Relaxed structures: Mn2Cu2N

In Mn2Cu2N, every Cu atom was replaced by Fe, Ni or Zn. Each began in the structure of Mn2Cu2N, and the atoms and the lattice relaxed within its symmetry.

Mn2Cu2N (P4/mmm), spin-polarized, relaxed in WC (GPAW):
{"group": "P4/mmm", "cell": {"a": 3.879, "c": 3.756}, "sites": [["Cu", "2e", 0, 0.5, 0.5], ["Mn", "1a", 0, 0, 0], ["Mn", "1c", 0.5, 0.5, 0], ["N", "1d", 0.5, 0.5, 0.5]]}

Mn2Cu2N (P4/mmm), spin-polarized, relaxed in LDA (SIESTA):
{"group": "P4/mmm", "cell": {"a": 3.825, "c": 3.687}, "sites": [["Cu", "2e", 0, 0.5, 0.5], ["Mn", "1a", 0, 0, 0], ["Mn", "1c", 0.5, 0.5, 0], ["N", "1d", 0.5, 0.5, 0.5]]}

Mn2Zn2N (P4/mmm), spin-polarized, unstable to distortion according to a learned potential, relaxed in WC (GPAW):
{"group": "P4/mmm", "cell": {"a": 4.13, "c": 3.578}, "sites": [["Mn", "1a", 0, 0, 0], ["Mn", "1c", 0.5, 0.5, 0], ["N", "1d", 0.5, 0.5, 0.5], ["Zn", "2e", 0, 0.5, 0.5]]}

Mn2Zn2N (P4/mmm), spin-polarized, unstable to distortion according to a learned potential, relaxed in r2SCAN (GPAW) (doubtful):
{"group": "P4/mmm", "cell": {"a": 4.156, "c": 3.889}, "sites": [["Mn", "1a", 0, 0, 0], ["Mn", "1c", 0.5, 0.5, 0], ["N", "1d", 0.5, 0.5, 0.5], ["Zn", "2e", 0, 0.5, 0.5]]}

Mn2Zn2N (P4/mmm), spin-polarized, unstable to distortion according to a learned potential, relaxed in LDA (SIESTA):
{"group": "P4/mmm", "cell": {"a": 4.052, "c": 3.552}, "sites": [["Mn", "1a", 0, 0, 0], ["Mn", "1c", 0.5, 0.5, 0], ["N", "1d", 0.5, 0.5, 0.5], ["Zn", "2e", 0, 0.5, 0.5]]}

Mn2Zn2N (P4/mmm), held on the lattice of Mn2Cu2N, spin-polarized, relaxed in PBEsol (VASP):
{"group": "P4/mmm", "cell": {"a": 3.855, "c": 3.752}, "sites": [["Mn", "1a", 0, 0, 0], ["Mn", "1c", 0.5, 0.5, 0], ["N", "1d", 0.5, 0.5, 0.5], ["Zn", "2e", 0, 0.5, 0.5]]}

Mn2Zn2N (P4/mmm), held on the lattice of Mn2Cu2N, spin-polarized, relaxed in r2SCAN (GPAW):
{"group": "P4/mmm", "cell": {"a": 3.92, "c": 3.895}, "sites": [["Mn", "1a", 0, 0, 0], ["Mn", "1c", 0.5, 0.5, 0], ["N", "1d", 0.5, 0.5, 0.5], ["Zn", "2e", 0, 0.5, 0.5]]}
